Relaxed point defects in Ca4AlSi3 (P-1)

Each is one defect in a periodic cell, named by the atoms that it adds and removes. Nearby atoms may have rearranged, and its site needn't be the most stable one. Unless it was free, the lattice is the bulk crystal's, which may come from another functional.

One Ca vacancy (Al6Ca23Si18), relaxed in r2SCAN:
47
Lattice="-5.3173 -6.4237 -5.4425 -6.7381 7.3366 -0.0002 -0.9484 9.1747 -10.8862" pbc="T T T"
Si -11.37 8.233 -15.596
Ca -5.809 3.697 -14.805
Ca -7.109 6.381 -12.409
Ca -11.36 8.212 -12.415
Ca -5.438 10.138 -12.374
Ca -9.7 11.993 -12.414
Ca -8.727 2.773 -12.346
Si -5.808 3.69 -11.636
Si -10.03 5.519 -11.613
Si -4.275 7.329 -11.595
Al -8.425 9.173 -11.645
Si -6.798 12.859 -11.608
Si -10.763 3.7 -10.176
Si -5.053 5.493 -10.18
Si -7.581 11.035 -10.162
Al -6.648 1.825 -10.139
Si -9.273 7.319 -10.147
Al -3.433 9.16 -10.055
Ca -5.395 -1.011 -9.371
Ca -3.74 2.781 -9.365
Ca -7.98 4.635 -9.357
Ca -2.147 6.359 -9.353
Ca -6.373 8.228 -9.38
Ca -4.75 11.993 -9.347
Ca -8.204 -1.983 -7.039
Ca -10.946 3.683 -7.027
Ca -5.06 5.456 -6.983
Ca -6.653 1.854 -6.947
Ca -9.259 7.32 -6.943
Ca -7.661 11.01 -6.888
Si -5.399 -0.948 -6.152
Al -9.588 0.879 -6.223
Si -3.786 2.802 -6.213
Si -7.974 4.58 -6.188
Si -2.217 6.388 -6.183
Al -6.398 8.258 -6.103
Si -8.724 2.759 -4.751
Si -3.001 4.581 -4.757
Si -6.174 -2.746 -4.665
Al -4.534 0.953 -4.7
Si -7.18 6.334 -4.716
Ca -7.483 -0.034 -3.975
Ca -4.266 7.276 -3.973
Ca -3.281 -1.902 -3.928
Ca -5.892 3.725 -3.923
Ca -7.226 6.467 -1.57
Si -1.653 1.852 -0.602

One Al vacancy (Al5Ca24Si18), relaxed in r2SCAN:
47
Lattice="-5.3173 -6.4237 -5.4425 -6.7381 7.3366 -0.0002 -0.9484 9.1747 -10.8862" pbc="T T T"
Si -11.338 8.208 -15.609
Ca -5.825 3.659 -14.823
Ca -7.134 6.34 -12.415
Ca -11.366 8.223 -12.399
Ca -9.705 11.966 -12.428
Ca -8.726 2.784 -12.345
Ca -5.502 10.101 -12.309
Al -8.43 9.165 -11.67
Si -5.817 3.688 -11.632
Si -10.05 5.526 -11.595
Si -4.279 7.308 -11.64
Si -6.796 12.831 -11.632
Si -10.828 3.702 -10.167
Si -5.054 5.492 -10.204
Si -7.587 11.026 -10.177
Al -6.639 1.873 -10.086
Si -9.261 7.325 -10.139
Al -3.44 9.151 -10.128
Ca -2.149 6.365 -9.375
Ca -6.37 8.206 -9.402
Ca -5.367 -0.952 -9.332
Ca -3.728 2.801 -9.35
Ca -7.974 4.653 -9.333
Ca -4.754 11.952 -9.35
Ca -8.223 -1.895 -6.97
Ca -10.855 3.717 -6.96
Ca -5.025 5.451 -6.955
Ca -9.39 7.36 -6.871
Ca -7.658 11.081 -6.944
Ca -6.505 1.818 -6.832
Al -9.553 0.898 -6.213
Si -7.948 4.606 -6.161
Al -6.369 8.25 -6.206
Si -5.42 -0.999 -6.073
Si -3.733 2.824 -6.08
Si -2.177 6.453 -6.138
Si -6.233 -2.851 -4.767
Si -8.67 2.751 -4.708
Si -2.939 4.642 -4.72
Si -7.25 6.426 -4.671
Ca -7.483 -0.108 -3.998
Ca -4.277 7.341 -3.964
Ca -3.328 -1.961 -3.947
Ca -1.654 1.931 -3.949
Ca -5.854 3.795 -3.942
Ca -7.186 6.383 -1.531
Si -1.674 1.784 -0.781

One Si vacancy (Al6Ca24Si17), relaxed in r2SCAN:
47
Lattice="-5.3173 -6.4237 -5.4425 -6.7381 7.3366 -0.0002 -0.9484 9.1747 -10.8862" pbc="T T T"
Si -11.347 8.227 -15.599
Ca -5.819 3.686 -14.818
Ca -8.71 2.802 -12.367
Ca -7.116 6.368 -12.402
Ca -11.38 8.246 -12.41
Ca -5.516 10.103 -12.359
Ca -9.722 11.98 -12.39
Si -5.799 3.746 -11.609
Si -10.053 5.531 -11.608
Si -4.27 7.321 -11.601
Al -8.447 9.167 -11.64
Si -6.812 12.849 -11.601
Al -6.644 1.907 -10.157
Si -10.867 3.729 -10.167
Al -3.425 9.192 -10.155
Si -7.588 11.03 -10.15
Si -5.031 5.518 -10.15
Si -9.28 7.322 -10.138
Ca -5.36 -0.884 -9.373
Ca -7.963 4.669 -9.351
Ca -6.362 8.226 -9.407
Ca -3.741 2.784 -9.328
Ca -2.138 6.403 -9.335
Ca -4.764 11.959 -9.328
Ca -10.873 3.722 -6.99
Ca -9.288 7.306 -6.96
Ca -6.609 1.851 -6.926
Ca -4.928 5.411 -6.929
Ca -7.738 11.111 -6.911
Ca -8.27 -1.915 -6.846
Si -5.443 -0.998 -6.151
Al -9.573 0.889 -6.244
Si -7.943 4.591 -6.174
Si -2.154 6.493 -6.16
Al -6.35 8.248 -6.217
Si -3.762 2.702 -6.122
Si -6.213 -2.817 -4.735
Al -4.592 0.857 -4.694
Si -8.724 2.754 -4.749
Si -7.131 6.358 -4.698
Ca -7.512 -0.051 -3.955
Ca -4.232 7.378 -3.997
Ca -3.287 -1.926 -3.927
Ca -1.677 1.774 -3.937
Ca -5.919 3.641 -3.927
Ca -7.167 6.367 -1.536
Si -1.66 1.842 -0.779
